Relaxed point defects in C9Ta8Ca2 (R-3m)

Each is one defect in a periodic cell, named by the atoms that it adds and removes. Nearby atoms may have rearranged, and its site needn't be the most stable one. Unless it was free, the lattice is the bulk crystal's, which may come from another functional.

One interstitial He atom (C63Ca14HeTa56), relaxed in r2SCAN with the lattice free:
134
Lattice="-7.9762 -2.763 0 6.381 -5.5261 0 -19.143 3.6841 27.1441" pbc="T T T"
C -3.19 -5.523 0.005
C 0.001 -5.523 0.005
C 3.191 -5.523 0.005
C -7.975 -2.76 0.005
C -4.785 -2.76 0.005
C -1.595 -2.76 0.005
C 1.596 -2.76 0.005
Ta -1.595 -6.444 1.29
Ta 1.596 -6.445 1.29
Ta -6.38 -3.681 1.292
Ta -3.189 -3.681 1.29
Ta 0.001 -3.682 1.29
Ta 3.191 -3.681 1.29
Ta -1.594 -0.918 1.29
C -3.189 -7.365 2.559
C -4.785 -4.602 2.559
C -1.594 -4.602 2.56
C 1.596 -4.602 2.559
C -6.38 -1.839 2.559
C -3.19 -1.839 2.559
C 0.001 -1.839 2.559
Ta -6.38 -5.523 3.832
Ta -3.191 -5.524 3.833
Ta 0.002 -5.524 3.833
Ta -7.976 -2.76 3.832
Ta -4.785 -2.76 3.832
Ta -1.594 -2.758 3.833
Ta -3.19 0.003 3.832
C -4.785 -6.444 5.116
C -9.57 -3.681 5.116
C -6.38 -3.681 5.115
C -3.189 -3.681 5.116
C 0.001 -3.682 5.116
C -7.976 -0.918 5.116
C -4.785 -0.919 5.116
Ta -7.975 -4.603 6.406
Ta -4.784 -4.601 6.406
Ta -1.594 -4.602 6.406
Ta 1.598 -4.601 6.403
Ta -9.57 -1.841 6.403
Ta -6.381 -1.839 6.406
Ta -3.192 -1.838 6.403
C -6.38 -5.524 7.664
C -3.19 -5.523 7.663
C -11.166 -2.76 7.663
C -7.976 -2.76 7.664
C -4.784 -2.76 7.664
C -1.594 -2.76 7.663
C -6.38 0.003 7.663
Ta -7.973 -6.446 8.98
Ta -9.568 -3.681 8.977
Ta -6.38 -3.681 8.976
Ta -3.189 -3.678 8.98
Ta -11.167 -0.915 8.977
Ta -7.978 -0.919 8.98
Ta -4.787 -0.921 8.977
C -11.165 -4.603 10.174
C -7.975 -4.602 10.173
C -4.785 -4.602 10.173
C -12.763 -1.839 10.174
C -9.57 -1.838 10.174
C -6.38 -1.84 10.173
C -7.975 0.924 10.172
Ca -9.563 -5.528 11.725
Ca -14.364 -2.765 11.725
Ca -11.166 -2.76 11.7
Ca -7.97 -2.759 11.724
Ca -4.786 -2.765 11.724
Ca -12.765 0.007 11.724
Ca -9.571 0.012 11.725
He -11.166 -2.76 14.11
Ca -7.972 -4.606 15.424
Ca -15.952 -1.839 15.421
Ca -6.385 -1.84 15.424
Ca -11.164 0.929 15.424
Ca -11.166 -4.623 15.461
Ca -12.779 -1.828 15.461
Ca -9.553 -1.829 15.461
C -12.763 -5.526 16.981
C -14.361 -2.76 16.981
C -11.166 -2.76 16.967
C -7.973 -2.76 16.981
C -15.949 -0.001 16.981
C -12.763 0.005 16.981
C -9.569 0.007 16.981
Ta -15.949 -3.681 18.178
Ta -12.765 -3.681 18.18
Ta -9.569 -3.684 18.18
Ta -17.548 -0.921 18.178
Ta -14.358 -0.916 18.178
Ta -11.164 -0.915 18.18
Ta -12.761 1.845 18.176
C -14.357 -4.602 19.489
C -19.142 -1.839 19.489
C -15.952 -1.839 19.491
C -12.76 -1.84 19.489
C -9.572 -1.84 19.489
C -17.547 0.926 19.489
C -14.356 0.923 19.489
Ta -11.166 -2.76 20.747
Ta -22.333 0.004 20.747
Ta -19.14 0.003 20.747
Ta -12.762 0.001 20.747
Ta -17.548 -2.761 20.75
Ta -14.355 -2.76 20.75
Ta -15.952 0.004 20.75
C -15.951 -3.681 22.038
C -12.761 -3.681 22.038
C -20.737 -0.918 22.038
C -17.547 -0.918 22.038
C -14.356 -0.918 22.038
C -11.166 -0.918 22.038
C -15.951 1.845 22.038
Ta -17.546 -4.603 23.321
Ta -19.141 -1.839 23.323
Ta -15.952 -1.839 23.32
Ta -12.761 -1.838 23.321
Ta -20.738 0.924 23.323
Ta -17.548 0.924 23.321
Ta -14.356 0.923 23.323
C -20.737 -2.76 24.594
C -17.546 -2.761 24.594
C -14.356 -2.76 24.594
C -22.332 0.003 24.594
C -19.142 0.003 24.594
C -15.952 0.003 24.594
C -17.547 2.766 24.595
Ta -19.143 -3.681 25.863
Ta -23.927 -0.918 25.863
Ta -20.737 -0.918 25.863
Ta -17.547 -0.918 25.863
Ta -14.356 -0.918 25.863
Ta -22.333 1.845 25.863
Ta -19.142 1.844 25.863
